Relaxed structures: R3m MoS2(0001) on P63/mmc SrCuAs(0001)

7 cells of MoS2(0001) on 4 of SrCuAs(0001), with [5-4-10] along [11-20]; the film is strained by +0.9% and +0.9% in the plane and +0.0% along its normal. The learned potential PET-MAD placed the film on the substrate, for up to three pairs of terminations. DFT then relaxed up to 6 Å on each side of the interface, with the rest of the substrate held and the rest of the film rigid, and the same atoms of each slab alone.

The interface (24 As, 24 Cu, 28 Mo, 56 S and 24 Sr atoms), relaxed in r2SCAN+rVV10:
156
Lattice="-8.484 0 0 4.242 -7.3473 0 0 0 64" pbc="T T F"
Sr -4.182 -7.31 7.506
Sr -6.303 -3.636 7.506
As 2.095 -6.137 9.184
Cu -0.058 -4.932 9.198
As -0.026 -2.463 9.184
Cu -2.179 -1.258 9.198
As -2.114 -6.118 9.322
Cu -4.187 -4.866 9.336
As -4.235 -2.444 9.322
Cu -6.308 -1.192 9.336
Sr 0.011 -7.341 11.367
Sr -2.11 -3.667 11.367
Sr 2.11 -3.68 11.403
Sr -0.01 -0.006 11.403
Cu -2.121 -6.123 13.497
Cu 2.121 -6.123 13.497
As -4.242 -4.898 13.497
As 0 -4.898 13.497
Cu -4.242 -2.449 13.497
Cu 0 -2.449 13.497
As -6.363 -1.225 13.497
As -2.121 -1.225 13.497
Sr -2.121 -3.674 15.625
Sr 2.121 -3.674 15.625
Sr -4.242 0 15.625
Sr 0 0 15.625
As -2.121 -6.123 17.753
As 2.121 -6.123 17.753
Cu -4.242 -4.898 17.753
Cu 0 -4.898 17.753
As -4.242 -2.449 17.753
As 0 -2.449 17.753
Cu -6.363 -1.225 17.753
Cu -2.121 -1.225 17.753
Sr -2.121 -3.674 19.881
Sr 2.121 -3.674 19.881
Sr -4.242 0 19.881
Sr 0 0 19.881
Cu -2.121 -6.123 22.009
Cu 2.121 -6.123 22.009
As -4.242 -4.898 22.009
As 0 -4.898 22.009
Cu -4.242 -2.449 22.009
Cu 0 -2.449 22.009
As -6.363 -1.225 22.009
As -2.121 -1.225 22.009
Sr -2.121 -3.674 24.137
Sr 2.121 -3.674 24.137
Sr -4.242 0 24.137
Sr 0 0 24.137
As -2.121 -6.123 26.266
As 2.121 -6.123 26.266
Cu -4.242 -4.898 26.266
Cu 0 -4.898 26.266
As -4.242 -2.449 26.266
As 0 -2.449 26.266
Cu -6.363 -1.225 26.266
Cu -2.121 -1.225 26.266
Sr 0.019 -7.343 28.409
Sr -2.097 -3.676 28.405
Sr 2.104 -3.671 28.437
Sr 0.001 -0.014 28.436
As -4.225 -4.909 30.448
Cu -2.169 -6.146 30.531
Cu -4.299 -2.463 30.498
As -6.331 -1.227 30.527
As -2.083 -1.237 30.544
Cu 2.149 -6.06 30.605
As 0.012 -4.89 30.584
Cu 0.032 -2.398 30.662
Sr -2.282 -3.705 32.505
Sr -4.153 -0.008 32.491
S -6.216 -2.873 34.947
S -3.177 -1.828 34.948
S -1.403 -7.067 35.004
S 1.67 -6.032 34.958
S -3.797 -4.988 34.959
S -0.712 -3.939 34.996
S -0.148 -0.783 34.954
Mo -3.214 -6.728 36.511
Mo -0.142 -5.691 36.518
Mo -5.612 -4.612 36.489
Mo -2.574 -3.591 36.495
Mo 0.471 -2.508 36.506
Mo -5.01 -1.496 36.497
Mo -1.953 -0.43 36.495
S -1.374 -7.088 38.041
S 1.682 -6.03 38.037
S -3.797 -4.969 38.036
S -0.749 -3.928 38.038
S -6.205 -2.881 38.044
S -3.177 -1.835 38.022
S -0.158 -0.782 38.053
S 3.487 -6.374 41.1
S -1.967 -5.324 41.1
S 1.063 -4.275 41.1
S -4.391 -3.225 41.1
S -1.361 -2.175 41.1
S -6.815 -1.126 41.1
S -3.785 -0.076 41.1
Mo -1.361 -7.073 42.648
Mo 1.669 -6.023 42.648
Mo -3.785 -4.974 42.648
Mo -0.755 -3.924 42.648
Mo -6.209 -2.874 42.648
Mo -3.179 -1.825 42.648
Mo -0.149 -0.775 42.648
S 3.488 -6.373 44.195
S -1.966 -5.324 44.195
S 1.064 -4.274 44.195
S -4.39 -3.225 44.195
S -1.36 -2.175 44.195
S -6.814 -1.125 44.195
S -3.784 -0.076 44.195
S -3.179 -6.724 47.3
S -0.149 -5.674 47.3
S -5.603 -4.625 47.3
S -2.573 -3.575 47.3
S 0.457 -2.525 47.3
S -4.997 -1.476 47.3
S -1.967 -0.426 47.3
Mo 3.487 -6.373 48.848
Mo -1.967 -5.324 48.848
Mo 1.063 -4.274 48.848
Mo -4.391 -3.224 48.848
Mo -1.361 -2.175 48.848
Mo -6.815 -1.125 48.848
Mo -3.785 -0.075 48.848
S -3.178 -6.723 50.395
S -0.148 -5.674 50.395
S -5.602 -4.624 50.395
S -2.572 -3.575 50.395
S 0.458 -2.525 50.395
S -4.996 -1.475 50.395
S -1.966 -0.426 50.395
S -1.361 -7.069 53.429
S 1.669 -6.02 53.429
S -3.785 -4.97 53.429
S -0.755 -3.92 53.429
S -6.209 -2.871 53.429
S -3.179 -1.821 53.429
S -0.149 -0.771 53.429
Mo -3.179 -6.72 54.975
Mo -0.149 -5.671 54.975
Mo -5.603 -4.621 54.975
Mo -2.573 -3.571 54.975
Mo 0.457 -2.522 54.975
Mo -4.997 -1.472 54.975
Mo -1.967 -0.423 54.975
S -1.36 -7.07 56.522
S 1.67 -6.02 56.522
S -3.784 -4.971 56.522
S -0.754 -3.921 56.522
S -6.208 -2.871 56.522
S -3.178 -1.822 56.522
S -0.148 -0.772 56.522

The strained slab of R3m MoS2(0001) alone (28 Mo and 56 S atoms), relaxed in r2SCAN+rVV10:
84
Lattice="-8.484 0 0 4.242 -7.3473 0 0 0 34.56" pbc="T T F"
S -1.353 -7.069 6.503
S 1.678 -6.02 6.502
S -3.777 -4.97 6.503
S -0.747 -3.921 6.503
S -6.201 -2.871 6.503
S -3.17 -1.822 6.503
S -0.141 -0.772 6.503
Mo -3.172 -6.72 8.05
Mo 0.464 -2.522 8.05
Mo -4.99 -1.472 8.05
Mo -1.96 -0.422 8.05
Mo -0.142 -5.67 8.05
Mo -5.596 -4.621 8.05
Mo -2.566 -3.571 8.05
S -1.354 -7.069 9.597
S 1.676 -6.019 9.597
S -3.778 -4.97 9.597
S -0.748 -3.92 9.597
S -6.202 -2.871 9.597
S -3.172 -1.821 9.597
S -0.142 -0.771 9.597
S 3.497 -6.367 12.636
S -1.957 -5.317 12.636
S 1.073 -4.267 12.636
S -4.381 -3.218 12.636
S -1.351 -2.168 12.636
S -6.805 -1.118 12.636
S -3.775 -0.069 12.636
Mo -1.351 -7.065 14.184
Mo 1.679 -6.016 14.184
Mo -3.775 -4.966 14.184
Mo -0.745 -3.917 14.184
Mo -6.199 -2.867 14.184
Mo -3.169 -1.817 14.184
Mo -0.139 -0.768 14.184
S 3.498 -6.366 15.731
S -1.956 -5.316 15.731
S 1.074 -4.267 15.731
S -4.38 -3.217 15.731
S -1.35 -2.168 15.731
S -6.804 -1.118 15.731
S -3.774 -0.068 15.731
S -3.169 -6.716 18.836
S -0.139 -5.667 18.836
S -5.593 -4.617 18.836
S -2.563 -3.567 18.836
S 0.467 -2.518 18.836
S -4.987 -1.468 18.836
S -1.957 -0.419 18.836
Mo 3.497 -6.366 20.384
Mo -1.957 -5.316 20.384
Mo 1.073 -4.266 20.384
Mo -4.381 -3.217 20.384
Mo -1.351 -2.167 20.384
Mo -6.805 -1.118 20.384
Mo -3.775 -0.068 20.384
S -3.168 -6.716 21.931
S -0.138 -5.666 21.931
S -5.592 -4.617 21.931
S -2.562 -3.567 21.931
S 0.468 -2.518 21.931
S -4.986 -1.468 21.931
S -1.956 -0.418 21.931
S -1.351 -7.062 24.965
S 1.679 -6.012 24.965
S -3.775 -4.963 24.965
S -0.745 -3.913 24.965
S -6.199 -2.863 24.965
S -3.169 -1.814 24.965
S -0.139 -0.764 24.965
Mo -3.169 -6.713 26.511
Mo -0.139 -5.663 26.511
Mo -5.593 -4.614 26.511
Mo -2.563 -3.564 26.511
Mo 0.467 -2.514 26.511
Mo -4.987 -1.465 26.511
Mo -1.957 -0.415 26.511
S -1.35 -7.062 28.058
S 1.68 -6.013 28.058
S -3.774 -4.963 28.058
S -0.744 -3.914 28.058
S -6.198 -2.864 28.058
S -3.168 -1.814 28.058
S -0.138 -0.765 28.058
